Relaxed point defects in Pr2VAsO8 (I-4m2)

Each is one defect in a periodic cell, named by the atoms that it adds and removes. Nearby atoms may have rearranged, and its site needn't be the most stable one. Unless it was free, the lattice is the bulk crystal's, which may come from another functional.

O in place of one Pr atom (As4O33Pr7V4, charge +1), loosely relaxed in r2SCAN:
48
Lattice="0 7.3803 -6.4912 7.3803 0 -6.4912 -7.3803 0 -6.4912" pbc="T T T"
O -0.424 6.13 -17.576
O 1.218 7.32 -15.234
As 0.084 3.751 -14.67
Pr -3.798 7.376 -14.366
O -3.642 4.99 -14.055
O 3.776 5.061 -14.045
O 0.083 2.417 -13.644
O 0.089 5.058 -13.57
V -3.611 3.665 -12.967
Pr -0.141 7.373 -13.047
O 6.541 6.748 -12.37
O 5.33 6.999 -12.375
O -2.44 7.365 -12.373
O -5.076 7.36 -12.325
O -2.298 3.733 -11.872
O 2.449 3.728 -11.872
Pr 0.071 3.672 -11.465
As -3.76 7.375 -11.285
O -0.193 6.076 -10.901
O -0.153 1.454 -10.61
O -3.602 1.334 -10.326
O 3.684 1.296 -10.188
O 3.625 6.039 -10.205
O -3.701 6.086 -10.175
V -0.156 0.071 -9.73
Pr -3.601 3.712 -9.726
Pr 3.787 3.675 -9.721
O 1.382 3.666 -9.271
O -6.009 3.809 -9.305
O 6.17 3.859 -9.289
O -1.244 3.757 -9.223
O -1.322 7.362 -8.65
O -1.439 0.045 -8.606
As 0.08 3.68 -8.178
Pr 3.683 0.011 -8.077
O 3.816 2.331 -7.563
O -3.655 2.393 -7.582
O 0.049 2.35 -7.111
O 0.248 4.982 -7.091
V -3.622 3.715 -6.48
O 2.281 0.008 -5.882
O 2.441 3.623 -5.391
O -2.287 3.694 -5.407
Pr 0.086 3.664 -4.962
O -0.311 1.336 -4.44
As 2.851 0.02 -4.302
V -0.165 0.029 -3.353
O 1.636 0.138 -2.99

O in place of one Pr atom (As4O33Pr7V4, charge +3), loosely relaxed in r2SCAN:
48
Lattice="0 7.3803 -6.4912 7.3803 0 -6.4912 -7.3803 0 -6.4912" pbc="T T T"
O -0.06 5.912 -16.991
As -0.009 3.769 -14.728
Pr -3.809 7.271 -14.527
Pr 3.737 7.26 -14.536
O -3.609 4.903 -14.061
O -0.011 4.965 -13.569
O 0.318 2.261 -13.278
O -0.32 1.228 -12.654
O 2.289 7.249 -12.453
O -2.342 7.226 -12.449
O 4.939 7.214 -12.301
O -4.994 7.309 -12.289
O -2.273 3.52 -11.914
O 2.369 3.591 -11.886
O -0.04 1.378 -11.343
Pr 0.052 3.995 -11.311
As -3.611 7.234 -11.317
As 3.555 7.233 -11.318
O -0.016 6.236 -10.826
O -3.817 1.192 -10.261
O 3.84 1.183 -10.24
O -3.591 5.941 -10.221
O 3.505 5.957 -10.202
V -0.06 0.03 -9.849
Pr -3.632 3.56 -9.725
Pr 3.671 3.577 -9.729
O -1.268 3.634 -9.267
O 1.316 3.624 -9.252
O 6.042 3.506 -9.171
O -6.039 3.553 -9.159
O -1.358 0.138 -8.762
O 1.27 0.159 -8.805
As 0.019 3.708 -8.152
O -3.604 2.255 -7.551
O 3.656 2.256 -7.567
O -3.699 4.897 -7.591
O 0.019 5.068 -7.156
O 0.006 2.414 -7.061
Pr -0.027 0.114 -6.563
V -3.668 3.595 -6.481
V 3.748 3.576 -6.478
O 2.429 3.634 -5.371
O -2.356 3.652 -5.37
Pr 0.032 3.794 -5.018
O -0.031 1.46 -4.471
V -0.031 0.221 -3.282
O -1.4 0.349 -2.269
O 1.339 0.353 -2.278

O in place of one Pr atom (As4O33Pr7V4, charge -1), loosely relaxed in r2SCAN:
48
Lattice="0 7.3803 -6.4912 7.3803 0 -6.4912 -7.3803 0 -6.4912" pbc="T T T"
O 0.006 5.967 -17.29
V 0.027 7.277 -16.153
O 1.346 7.234 -15.013
O -1.302 7.28 -15.03
As -0.084 3.468 -14.667
O -3.678 5.045 -14.145
O 3.729 5.059 -14.112
O -0.011 2.091 -13.789
O -0.465 4.758 -13.359
Pr -7.351 7.309 -12.898
O -4.969 7.346 -12.438
O -0.77 4.025 -12.134
O 2.399 3.773 -11.978
O -2.21 3.906 -11.961
O -4.869 3.705 -11.896
O 0.08 6.169 -10.808
O 0.049 1.184 -10.712
O 3.681 1.313 -10.264
O -3.641 1.372 -10.283
O -3.674 6.078 -10.274
O 3.727 6.127 -10.274
Pr 3.563 3.723 -9.851
Pr -3.568 3.737 -9.686
O 6.014 3.654 -9.256
O -1.36 3.648 -9.057
O -6.101 3.843 -9.097
O 1.441 3.628 -8.973
O -1.314 7.278 -8.608
O 1.385 7.292 -8.58
Pr 3.723 0.005 -8.107
Pr -3.661 0.07 -8.106
As 0.017 3.652 -8.116
O -3.733 2.395 -7.627
O 3.796 2.405 -7.605
O 0.005 2.348 -6.981
O 0.016 4.957 -6.991
V 3.735 3.744 -6.587
V -3.671 3.726 -6.516
Pr 0.03 0.035 -6.388
O -2.36 0.032 -5.925
O 5.024 0.036 -5.944
O 2.417 0.08 -5.942
O -2.357 3.684 -5.397
As -3.676 0.01 -4.858
As 3.722 0.052 -4.862
Pr 0.01 3.679 -4.901
O 0.061 1.387 -4.253
V 0.047 0.007 -3.18

O in place of one Pr atom (As4O33Pr7V4, charge -3), loosely relaxed in r2SCAN:
48
Lattice="0 7.3803 -6.4912 7.3803 0 -6.4912 -7.3803 0 -6.4912" pbc="T T T"
O -0.62 6.16 -17.568
O 0.785 5.911 -17.078
O -1.376 7.332 -15.128
As -0.002 3.672 -14.659
O -3.73 5.034 -14.121
O 3.627 5.028 -14.128
O 0.074 5.042 -13.638
O -0.117 2.434 -13.548
O -2.394 7.367 -12.437
O 2.363 3.691 -11.934
O -2.392 3.768 -11.925
Pr -0.015 3.669 -11.456
O -0.029 6.054 -10.941
O -0.051 1.465 -10.572
O -3.705 1.344 -10.277
O 3.686 1.351 -10.284
O -3.748 6.095 -10.294
O 3.606 6.089 -10.29
V -0.044 0.016 -9.758
Pr -3.707 3.717 -9.781
Pr 3.687 3.722 -9.784
O -1.329 3.748 -9.272
O 1.309 3.666 -9.283
O 6.077 3.783 -9.278
O -6.056 3.541 -9.233
O 1.289 0.104 -8.588
As -0.007 3.707 -8.185
Pr -3.836 0.028 -8.103
Pr 3.71 0.032 -8.101
O -3.644 2.399 -7.638
O 3.709 2.41 -7.646
O -0.077 2.369 -7.127
O 0.066 4.977 -7.109
Pr -0.047 0.022 -6.542
V -3.704 3.711 -6.542
V 3.68 3.714 -6.539
O 4.881 0.026 -5.984
O -4.995 0.118 -5.982
O 2.278 0.062 -5.922
O 2.371 3.639 -5.443
O -2.396 3.72 -5.44
Pr -0.012 3.777 -4.977
As -3.735 0.038 -4.891
As 3.629 0.033 -4.885
O -0.093 1.375 -4.451
V -0.056 0.029 -3.332
O -1.455 0 -2.394
O 1.356 0.064 -2.411

O in place of one Pr atom (As4O33Pr7V4, charge -5), loosely relaxed in r2SCAN:
48
Lattice="0 7.3803 -6.4912 7.3803 0 -6.4912 -7.3803 0 -6.4912" pbc="T T T"
O -0.057 5.937 -17.277
V 0.045 7.274 -16.162
O -1.342 7.363 -15.139
Pr 3.809 7.311 -14.735
As 0.049 3.602 -14.614
Pr -3.717 7.378 -14.617
O 0.028 5.052 -13.785
O 0.089 2.284 -13.601
Pr -0.012 7.224 -12.915
O -2.393 7.349 -12.623
O -4.856 7.332 -12.517
O 5.049 7.342 -12.402
O 2.482 3.669 -11.991
O -2.409 3.756 -12.004
As 3.713 7.378 -11.375
As -3.544 7.129 -11.291
O 0.273 6.013 -10.789
O 0.097 1.179 -10.737
O 3.677 1.237 -10.364
O -4.553 5.995 -10.36
O -3.677 1.323 -10.308
O 3.693 6.046 -10.308
O -2.243 6.45 -10.246
Pr -3.546 3.863 -9.852
Pr 3.653 3.58 -9.839
V -0.133 7.237 -9.705
O -6.02 3.568 -9.247
O 6.094 3.566 -9.226
O 1.454 3.532 -8.992
O -1.345 3.619 -8.984
O 1.3 7.351 -8.676
O 1.317 0.004 -8.496
O -1.203 7.338 -8.269
As 0.055 3.591 -8.078
O 3.825 2.281 -7.669
O -3.679 2.371 -7.697
O 3.681 4.956 -7.705
O -3.647 5.024 -7.636
O 0.011 2.283 -6.954
O 0.109 4.914 -6.974
V 3.699 3.631 -6.595
V -3.614 3.659 -6.564
Pr -7.224 0.01 -6.394
O 2.425 0.02 -5.981
O 2.38 3.539 -5.486
O -2.294 3.642 -5.435
Pr 0.054 3.603 -4.849
O -0.155 1.219 -4.294

O in place of one Pr atom (As4O33Pr7V4, charge -2, atomic moments summing to 0.9 μB), loosely relaxed in r2SCAN:
48
Lattice="0 7.3803 -6.4912 7.3803 0 -6.4912 -7.3803 0 -6.4912" pbc="T T T"
O 0.661 6.036 -17.395
O -0.715 6.059 -17.433
As -0.024 3.716 -14.694
O -3.72 5.031 -14.118
O 3.657 5.03 -14.118
O -0.015 5.07 -13.653
O -0.038 2.455 -13.602
O -2.399 3.749 -11.927
O 2.35 3.739 -11.928
Pr -0.025 3.702 -11.477
O -0.015 6.039 -10.924
O -0.025 1.475 -10.612
O -3.744 1.343 -10.259
O 3.705 1.345 -10.257
O -3.733 6.093 -10.27
O 3.672 6.092 -10.272
Pr -3.71 3.718 -9.782
Pr 3.66 3.719 -9.781
V -0.023 7.371 -9.786
V -0.023 0.099 -9.728
O -1.339 3.706 -9.282
O 1.29 3.696 -9.283
O -6.1 3.753 -9.308
O 6.055 3.774 -9.313
O -1.408 7.361 -8.842
O -1.352 0.042 -8.643
O 1.304 0.06 -8.639
As -0.024 3.702 -8.194
Pr -3.839 0.027 -8.079
Pr 3.789 0.027 -8.08
O -3.723 2.405 -7.639
O 3.685 2.407 -7.64
O -0.033 2.333 -7.16
O -0.02 4.936 -7.068
Pr -0.025 0 -6.504
V -3.72 3.712 -6.537
V 3.671 3.713 -6.536
O -2.38 0.014 -5.936
O 2.33 0.024 -5.937
O -4.993 0.07 -5.931
O 4.944 0.058 -5.935
O -2.407 3.666 -5.443
O 2.357 3.656 -5.444
Pr -0.025 3.623 -5.008
As -3.706 0.035 -4.861
As 3.657 0.034 -4.863
O -0.031 1.333 -4.432
O 1.358 0 -2.345

O in place of one Pr atom (As4O33Pr7V4, charge -4, atomic moments summing to 0.9 μB), loosely relaxed in r2SCAN:
48
Lattice="0 7.3803 -6.4912 7.3803 0 -6.4912 -7.3803 0 -6.4912" pbc="T T T"
O -0.003 6.022 -17.285
V 0.066 7.356 -16.171
Pr 3.743 7.263 -14.682
As 0.048 3.661 -14.619
Pr -3.631 7.32 -14.609
O 0.049 5.097 -13.763
O 0.067 2.298 -13.657
Pr 0.1 0.064 -12.919
Pr 0.007 7.298 -12.917
O -4.899 7.305 -12.529
O -2.382 7.304 -12.513
O 2.431 7.323 -12.452
O 5.052 7.298 -12.462
O -2.387 3.607 -11.995
O 2.483 3.598 -11.964
As 3.745 7.319 -11.384
As -3.648 7.125 -11.325
O 0.087 1.241 -10.767
O 0.085 6.116 -10.739
O 3.735 1.153 -10.327
O -3.637 1.255 -10.315
O -4.676 6.015 -10.309
O -2.621 6.046 -10.258
O 3.754 6.002 -10.308
Pr 3.667 3.557 -9.818
Pr -3.567 3.734 -9.827
O -6.018 3.617 -9.243
O 6.101 3.632 -9.237
O -1.355 3.607 -8.992
O 1.458 3.624 -8.997
O -1.303 0.034 -8.626
O 1.42 7.379 -8.624
O 1.336 0.107 -8.503
As 0.05 3.646 -8.094
O 3.784 2.235 -7.677
O -3.668 2.304 -7.677
O 3.755 4.925 -7.669
O -3.669 4.97 -7.623
O 0.038 2.349 -6.956
O 0.062 4.993 -7.007
V 3.721 3.578 -6.578
V -3.622 3.607 -6.549
O 2.397 3.564 -5.466
O -2.297 3.605 -5.427
Pr 0.06 3.689 -4.867
O 0.025 1.337 -4.331
V 0.056 0.031 -3.193
O -1.22 0.053 -2.018

O in place of one V atom (As4O33Pr8V3, charge +1), loosely relaxed in r2SCAN:
48
Lattice="0 7.3803 -6.4912 7.3803 0 -6.4912 -7.3803 0 -6.4912" pbc="T T T"
Pr 0.001 7.379 -19.457
O 0.033 6.233 -17.115
Pr -3.735 7.378 -14.669
Pr 3.731 7.377 -14.668
As -0.007 3.665 -14.551
O -3.665 5.014 -14.086
O 3.659 5.014 -14.086
O -0.007 4.994 -13.491
O -0.009 2.368 -13.435
O -4.993 7.374 -12.484
O -2.369 7.375 -12.535
O 2.369 7.375 -12.532
O 4.995 7.375 -12.475
O -2.37 3.662 -11.882
O 2.358 3.662 -11.884
As -3.667 7.375 -11.42
As 3.666 7.376 -11.416
Pr -0.005 3.733 -11.3
O 0.001 6.066 -10.844
O 0.031 1.161 -10.649
O -3.739 1.3 -10.324
O 3.736 1.298 -10.327
O -3.647 6.075 -10.324
O 3.644 6.074 -10.321
O 0.016 0.012 -9.739
Pr -3.695 3.687 -9.736
Pr 3.684 3.686 -9.74
O -6.084 3.64 -9.153
O 6.072 3.644 -9.156
O -1.308 3.732 -9.154
O 1.297 3.737 -9.151
O -1.144 0.021 -8.855
O 1.167 0.023 -8.817
O 1.312 7.379 -8.628
As -0.007 3.713 -8.058
O -3.666 2.36 -7.593
O 3.661 2.361 -7.593
O -0.007 2.388 -6.994
O -0.007 5.011 -6.944
Pr 0 0.001 -6.51
V -3.696 3.688 -6.494
V 3.685 3.688 -6.493
O -2.369 3.716 -5.392
O 2.359 3.717 -5.392
Pr -0.006 3.645 -4.809
O -0.002 1.313 -4.356
V -0.001 0.001 -3.247
O -1.314 0.004 -2.141

O in place of one V atom (As4O33Pr8V3, charge -1), loosely relaxed in r2SCAN:
48
Lattice="0 7.3803 -6.4912 7.3803 0 -6.4912 -7.3803 0 -6.4912" pbc="T T T"
O -0.27 6.156 -17.159
O -0.201 7.186 -16.232
O -1.227 7.095 -15.31
O 1.467 7.228 -14.897
As -0.013 3.744 -14.619
Pr -3.688 7.353 -14.636
Pr 3.663 7.361 -14.631
O -3.716 5.001 -14.087
O 3.689 4.972 -14.074
O 0.049 2.407 -13.596
O -0.085 5 -13.492
Pr 0.009 0.109 -12.909
O -4.96 7.325 -12.453
O 5.002 7.287 -12.477
O -2.412 3.701 -11.894
O 2.363 3.686 -11.887
As -3.629 7.363 -11.399
Pr -0.025 3.664 -11.336
As 3.747 7.367 -11.348
O -0.175 1.462 -11.063
O 0.04 6.1 -10.823
O -3.571 1.295 -10.256
O 3.753 1.302 -10.329
O 3.691 6.049 -10.272
O -3.591 6.05 -10.323
Pr -3.694 3.688 -9.74
Pr 3.667 3.669 -9.737
O 6.05 3.696 -9.204
O -6.086 3.799 -9.219
O -1.333 3.795 -9.153
O 1.298 3.744 -9.148
As -0.02 3.75 -8.077
O -3.702 2.34 -7.6
O 3.687 2.367 -7.587
O -0.068 2.42 -7.022
O 0.007 5.031 -6.951
Pr 0.116 0.007 -6.573
V -3.701 3.657 -6.493
V 3.652 3.685 -6.492
O -2.347 0.002 -6.035
O 2.408 0.056 -5.876
O -2.384 3.676 -5.39
O 2.336 3.675 -5.384
Pr -0.031 3.689 -4.839
O 0.041 1.373 -4.349
V 0.046 0.04 -3.249
O -1.274 0.028 -2.165
O 1.378 0.042 -2.145

O in place of one V atom (As4O33Pr8V3, charge -3), loosely relaxed in r2SCAN:
48
Lattice="0 7.3803 -6.4912 7.3803 0 -6.4912 -7.3803 0 -6.4912" pbc="T T T"
O -0.448 6.014 -17.233
O -1.07 7.099 -16.436
O -1.434 6.725 -15.072
As 0.011 3.763 -14.654
Pr -3.696 7.322 -14.586
Pr 3.599 7.356 -14.581
O 3.702 4.96 -14.074
O 0.059 2.404 -13.682
O 0.035 4.979 -13.486
Pr 0.011 0.14 -12.805
O 4.99 7.347 -12.466
O -2.354 7.376 -12.474
O -4.956 7.246 -12.422
O -2.398 3.682 -11.885
O 2.398 3.689 -11.877
Pr 0.008 3.635 -11.379
As -3.636 7.346 -11.362
As 3.772 7.359 -11.3
O 0.131 1.542 -11.168
O 0.036 6.15 -10.825
O 3.747 1.302 -10.319
O -3.594 6.028 -10.292
O 3.656 6.019 -10.255
O -3.556 1.29 -10.203
Pr -3.679 3.673 -9.731
Pr 3.684 3.66 -9.729
O -6.058 3.818 -9.253
O 6.047 3.698 -9.204
O -1.324 3.79 -9.175
O 1.326 3.76 -9.161
O 1.493 0.028 -8.365
As -0.003 3.755 -8.106
O -3.694 2.328 -7.591
O 3.709 2.361 -7.592
O 3.626 4.971 -7.572
O -0.094 2.442 -7.042
O 0.039 5.048 -7.007
Pr 0.133 0.012 -6.693
V -3.683 3.647 -6.488
V 3.662 3.658 -6.481
O 2.413 0.059 -5.796
O -2.374 3.649 -5.386
O 2.35 3.64 -5.372
Pr -0.033 3.791 -4.858
O 0.023 1.451 -4.34
V 0.036 0.095 -3.259
O -1.289 0.074 -2.183
O 1.373 0.065 -2.151

O in place of one V atom (As4O33Pr8V3, charge -5), loosely relaxed in r2SCAN:
48
Lattice="0 7.3803 -6.4912 7.3803 0 -6.4912 -7.3803 0 -6.4912" pbc="T T T"
O 0.517 5.68 -17.474
O 1.579 7.334 -14.811
As -0.134 3.686 -14.631
Pr -3.782 7.37 -14.545
Pr 3.704 7.366 -14.535
O -3.735 4.989 -14.033
O -0.267 2.384 -13.584
O -0.133 5.008 -13.57
Pr 0.305 7.372 -13.108
V 3.637 3.727 -12.984
O -4.79 7.323 -12.381
Pr 0.143 0.001 -12.29
O 2.638 7.368 -12.266
O -2.457 3.605 -11.854
O 4.921 3.691 -11.855
O 2.314 3.889 -11.932
Pr -0.066 3.649 -11.39
As -3.475 7.361 -11.328
O 0.641 1.707 -11.02
O 0.208 6.048 -10.828
O -1.651 0.095 -10.296
O 3.853 1.331 -10.305
O -3.494 6.011 -10.303
O -3.879 1.349 -10.162
O 3.594 6.019 -10.172
Pr 3.563 3.693 -9.75
Pr -3.815 3.659 -9.738
V 0.099 7.373 -9.724
O -1.409 3.602 -9.258
O 5.962 3.734 -9.26
O -6.13 3.572 -9.112
O 1.255 3.827 -9.114
O -1.649 0.081 -8.834
O 1.251 7.356 -8.424
As -0.124 3.681 -8.139
O 3.678 2.379 -7.651
O -3.644 4.975 -7.653
O -3.806 2.367 -7.524
O -0.083 2.358 -7.082
O -0.279 4.979 -7.089
V 3.644 3.637 -6.497
O 5.094 0.005 -6.057
O -2.197 0.004 -5.959
O 2.316 3.556 -5.439
Pr -0.072 3.711 -4.901
As 4.017 0.013 -4.683
O 0.228 1.319 -4.331
O -1.393 0.008 -2.474

O in place of one V atom (As4O33Pr8V3, charge -2, atomic moments summing to 0.9 μB), loosely relaxed in r2SCAN:
48
Lattice="0 7.3803 -6.4912 7.3803 0 -6.4912 -7.3803 0 -6.4912" pbc="T T T"
O -0.494 6.056 -17.232
O -0.379 7.002 -16.228
O -1.322 6.873 -15.225
O 1.498 7.361 -14.823
As 0.003 3.764 -14.659
Pr -3.693 7.35 -14.6
Pr 3.628 7.376 -14.595
O -3.728 5.004 -14.084
O 3.706 4.979 -14.073
O 0.091 2.41 -13.678
O -0.042 4.994 -13.506
Pr 0.007 0.141 -12.865
O 4.994 7.333 -12.462
O -4.959 7.289 -12.427
O -2.405 3.712 -11.896
O 2.38 3.718 -11.883
Pr -0.007 3.627 -11.373
As -3.626 7.367 -11.378
O -0.026 1.499 -11.145
O 0.051 6.108 -10.809
O 3.755 1.317 -10.326
O -3.583 6.052 -10.303
O 3.689 6.05 -10.254
O -3.522 1.305 -10.208
Pr -3.681 3.701 -9.738
Pr 3.673 3.675 -9.738
O -6.076 3.852 -9.268
O 6.05 3.691 -9.222
O -1.33 3.801 -9.172
O 1.315 3.752 -9.151
As -0.015 3.754 -8.099
O -3.725 2.345 -7.599
O 3.717 2.382 -7.592
O -0.096 2.423 -7.049
O 0.016 5.03 -6.971
Pr 0.141 0.008 -6.612
V -3.695 3.664 -6.493
V 3.661 3.688 -6.493
O -2.351 0.014 -6.015
O 2.41 0.094 -5.797
O -2.379 3.658 -5.393
O 2.344 3.656 -5.384
Pr -0.032 3.687 -4.876
As 3.766 0.003 -4.818
O 0.048 1.395 -4.351
V 0.055 0.054 -3.248
O -1.271 0.049 -2.179
O 1.397 0.049 -2.146

O in place of one V atom (As4O33Pr8V3, charge -4, atomic moments summing to 0.9 μB), loosely relaxed in r2SCAN:
48
Lattice="0 7.3803 -6.4912 7.3803 0 -6.4912 -7.3803 0 -6.4912" pbc="T T T"
O -0.057 5.853 -17.584
O -1.437 7.328 -14.912
O 1.548 7.297 -14.792
As -0.08 3.739 -14.701
Pr -3.746 7.363 -14.521
Pr 3.649 7.37 -14.531
O -3.717 4.991 -14.082
O -0.115 2.397 -13.704
O -0.124 5.002 -13.577
Pr 0.204 7.366 -13.091
V 3.659 3.695 -12.994
Pr 0.079 0.019 -12.667
O -4.873 7.21 -12.396
O 2.484 7.346 -12.257
O -2.431 3.645 -11.887
O 2.359 3.899 -11.919
Pr -0.029 3.605 -11.448
As -3.582 7.345 -11.315
O 0.512 1.593 -11.208
O 0.075 6.048 -10.791
O 3.752 1.303 -10.279
O -3.538 6.024 -10.254
O -3.736 1.339 -10.168
O 3.735 6.042 -10.183
O -1.303 0.153 -9.752
Pr 3.631 3.664 -9.758
Pr -3.745 3.69 -9.74
V 0.046 7.375 -9.703
O -1.362 3.563 -9.276
O 5.982 3.734 -9.284
O -6.095 3.749 -9.223
O 1.312 3.701 -9.22
O 1.352 7.35 -8.554
As -0.042 3.636 -8.201
O -3.843 2.359 -7.575
O 3.668 2.375 -7.614
O -3.565 4.981 -7.616
O -0.093 4.97 -7.188
O -0.043 2.357 -7.095
V 3.652 3.67 -6.502
O -2.3 0.02 -5.926
O 5.035 0.118 -5.874
O -2.43 3.572 -5.401
O 2.341 3.653 -5.409
Pr -0.05 3.77 -4.948
As 3.809 0.01 -4.728
O 0.1 1.331 -4.288
O -1.329 0.009 -2.215

O in place of one As atom (As3O33Pr8V4, charge +1), loosely relaxed in r2SCAN:
48
Lattice="0 7.3803 -6.4912 7.3803 0 -6.4912 -7.3803 0 -6.4912" pbc="T T T"
O 0.003 6.056 -17.42
V 0.001 7.355 -16.269
O -1.315 7.336 -15.162
O 1.316 7.336 -15.162
As 0.001 3.683 -14.608
Pr -3.687 7.378 -14.605
Pr 3.688 7.374 -14.601
O -3.646 4.999 -14.047
O 3.643 5.001 -14.043
O -0.001 2.388 -13.511
O -0.001 4.976 -13.509
Pr -0.001 0.056 -13.016
Pr 0.002 7.306 -13.029
V -3.665 3.685 -12.938
V 3.666 3.686 -12.937
O -5.003 7.361 -12.446
O 5.004 7.364 -12.445
O -2.37 3.687 -11.783
O 2.372 3.687 -11.781
As -3.69 7.376 -11.359
As 3.691 7.377 -11.359
Pr 0.004 3.683 -11.321
O 0.007 6.055 -10.852
O 0.001 1.323 -10.842
O -3.677 1.31 -10.274
O 3.678 1.308 -10.273
O -3.678 6.063 -10.273
O 3.675 6.065 -10.273
Pr -3.75 3.685 -9.688
Pr 3.755 3.688 -9.7
O -6.086 3.682 -9.215
O 6.088 3.683 -9.215
O -1.161 3.723 -9.026
O 1.145 3.708 -9.006
O 0.005 3.699 -8.116
O -3.733 2.37 -7.552
O 3.736 2.374 -7.557
O -0.008 2.562 -7.26
O 0.008 4.856 -7.21
O -2.375 0.005 -5.952
O 2.375 0.012 -5.952
O -2.364 3.684 -5.384
O 2.368 3.684 -5.382
Pr 0 3.691 -4.907
O -0.003 1.316 -4.454
V 0.001 0.022 -3.296
O -1.311 0.042 -2.185
O 1.312 0.047 -2.185

O in place of one As atom (As3O33Pr8V4, charge -1), loosely relaxed in r2SCAN:
48
Lattice="0 7.3803 -6.4912 7.3803 0 -6.4912 -7.3803 0 -6.4912" pbc="T T T"
O -0.066 6.09 -17.198
O 1.352 7.369 -15.1
As -0.037 3.728 -14.606
Pr -3.678 7.365 -14.602
Pr 3.719 7.351 -14.603
O 3.644 4.996 -14.048
O -0.043 2.422 -13.527
O -0.058 5.044 -13.522
V 3.627 3.667 -12.962
Pr -7.355 7.366 -12.981
Pr 0.029 7.359 -12.984
O -2.353 7.362 -12.439
O 2.393 7.35 -12.447
O 5.008 7.378 -12.438
O -2.401 3.743 -12.009
O 2.341 3.698 -11.807
As -3.668 7.37 -11.362
As 3.698 7.355 -11.362
Pr -0.108 3.695 -11.273
O 0.105 1.333 -10.848
O 0.064 6.094 -10.827
O -3.703 1.271 -10.275
O 3.713 1.292 -10.273
O 3.71 6.043 -10.281
O -3.685 6.063 -10.281
V 0.019 0.068 -9.7
Pr -3.677 3.663 -9.742
Pr 3.711 3.658 -9.73
O -1.477 3.515 -9.456
O -6.114 3.741 -9.197
O 6.03 3.739 -9.202
O 1.214 3.411 -9.054
O -1.304 0.131 -8.587
O 0.19 3.496 -8.122
O -3.794 2.342 -7.557
O 3.691 2.335 -7.618
O 3.569 4.993 -7.64
O 0.283 2.472 -7.183
O 0.155 5.174 -6.772
V 3.621 3.67 -6.529
O -4.967 0.006 -5.953
O -2.409 3.62 -5.401
O 2.358 3.595 -5.377
Pr -0.004 3.802 -4.966
O -0.005 1.352 -4.423
V 0.021 0.063 -3.27
O -1.308 0.053 -2.185
O 1.347 0.102 -2.184

O in place of one As atom (As3O33Pr8V4, charge -3), loosely relaxed in r2SCAN:
48
Lattice="0 7.3803 -6.4912 7.3803 0 -6.4912 -7.3803 0 -6.4912" pbc="T T T"
O 0.074 6.14 -17.107
O -1.39 7.331 -15.09
As 0.091 3.75 -14.622
Pr -3.734 7.346 -14.605
Pr 3.661 7.367 -14.595
O -3.612 5.019 -14.042
O 0.077 2.432 -13.562
O 0.094 5.057 -13.52
V -3.618 3.674 -12.981
Pr -0.071 7.372 -12.952
Pr 7.349 7.363 -12.955
O -2.427 7.322 -12.429
O 2.339 7.336 -12.428
O -5.019 7.369 -12.439
O 2.391 3.694 -12.115
O -2.324 3.716 -11.853
As -3.727 7.345 -11.352
As 3.655 7.375 -11.359
Pr 0.144 3.73 -11.152
O -0.054 1.348 -10.878
O -0.157 6.137 -10.806
O -3.768 1.294 -10.278
O 3.651 1.268 -10.277
O -3.729 6.044 -10.264
O 3.737 6.079 -10.285
Pr 3.67 3.68 -9.76
V -0.029 0.142 -9.651
Pr -3.614 3.64 -9.735
O 1.578 3.916 -9.557
O -5.959 3.761 -9.199
O 6.162 3.787 -9.205
O -1.363 3.218 -9.126
O 1.306 0.156 -8.541
O -0.311 2.491 -8.411
O -3.564 5.009 -7.652
O -3.679 2.309 -7.624
O 3.785 2.339 -7.576
O -0.584 2.266 -7.013
O -0.063 5.251 -6.739
V -3.602 3.664 -6.56
O 4.946 0.047 -5.954
O 2.431 3.62 -5.417
O -2.386 3.653 -5.353
Pr 0.003 3.86 -5.109
O 0.003 1.376 -4.381
V -0.047 0.092 -3.243
O 1.307 0.062 -2.19
O -1.382 0.157 -2.163

O in place of one As atom (As3O33Pr8V4, charge -5), loosely relaxed in r2SCAN:
48
Lattice="0 7.3803 -6.4912 7.3803 0 -6.4912 -7.3803 0 -6.4912" pbc="T T T"
O -0.002 6.014 -17.176
V 0 7.36 -16.17
O -1.363 7.349 -15.121
O 1.351 7.328 -15.104
As -0.005 3.691 -14.616
O -3.691 5.129 -14.189
O 3.733 5.121 -14.183
O -0.012 5.023 -13.557
O -0.007 2.369 -13.547
O 2.409 7.235 -12.458
O -2.403 7.319 -12.464
O -2.358 3.783 -12.137
O 2.355 3.789 -12.13
O 4.951 3.803 -11.924
O -4.949 3.912 -11.912
Pr -0.003 3.674 -11.072
O 0.031 1.252 -10.816
O -0.026 6.107 -10.824
O -3.821 1.352 -10.337
O 3.753 1.356 -10.327
O 3.798 6.148 -10.281
O -3.743 6.157 -10.279
Pr -3.632 3.756 -9.834
Pr 3.625 3.754 -9.832
V -0.015 7.375 -9.677
O -1.559 3.621 -9.541
O 1.551 3.738 -9.536
O -6.053 3.691 -9.176
O 6.057 3.688 -9.193
Pr -3.687 0.078 -8.141
Pr 3.675 0.085 -8.128
O -3.686 2.392 -7.649
O 3.659 2.402 -7.642
O -0.668 2.154 -6.864
O 0.825 2.131 -6.764
O -0.032 5.235 -6.792
V -3.662 3.774 -6.614
V 3.655 3.793 -6.61
Pr -0.003 7.313 -6.451
Pr 0.008 0.004 -6.441
O -4.991 0.1 -5.968
O 4.991 0.146 -5.959
Pr 0.007 3.712 -5.224
As -3.69 0.044 -4.895
As 3.69 0.035 -4.892
O -0.025 1.321 -4.22
O -1.371 0.03 -2.123
O 1.353 0.02 -2.134
